K4Cd2CS2 (P4/mmm)

This crystal was derived from Na4Mg2CS2 (P4/mmm; itself a randomly generated crystal) by replacing Mg by Cd, then replacing Na by K.

Structure relaxed by PBE in a DFT program. Relaxed separately: the machine-learned potential PET-MAD-S 1.6 and r2SCAN.

Computing times, on virtual CPUs of a shared Intel Xeon (Granite Rapids) server
Method | k-points | One run
PBE | 6×6×4 | 68 s on 1 CPU
r2SCAN | 6×6×4 | 53 s on 1 CPU
PET-MAD-S 1.6 | n/a | under 1 s on 1 CPU
One run is the wall time to compute the 9-atom cell from scratch, at fixed geometry with those k-points, plus any analysis of its bands, orbitals and charges, which differs between methods.

A machine-learned potential finds that this structure, once disturbed, distorts and gains at least 191 meV per atom. The density of states is a broadened average over interpolated bands, and can be 20% or more from the value at the Fermi level itself. The formation energy's elemental references include diamond-cubic C and the S8 molecule.

The crystal is tetragonal (P4/mmm). Its primitive cell in POSCAR format:
K4Cd2CS2
1.0
4.9829 0 0
0 4.9829 0
0 0 10.0721
C K Cd S
1 4 2 2
Direct
0.5 0.5 0
0.5 0.5 0.3169
0 0 0.6799
0 0 0.3201
0.5 0.5 0.6831
0.5 0 0
0 0.5 0
0.5 0 0.5
0 0.5 0.5

Property | PBE | PET-MAD-S 1.6 | r2SCAN
Formation energy (eV/atom) | −0.007 | −0.111 | −0.100
Volume per atom (Å³) | 27.79 | 26.86 | 26.73
Density of states at E_F (states/eV per atom) | 0.55 | n/a | 0.49

It has no band gap in PBE, and the states at the Fermi level are mainly S p.

At 0 K, PET-MAD-S 1.6 finds it unstable against strain.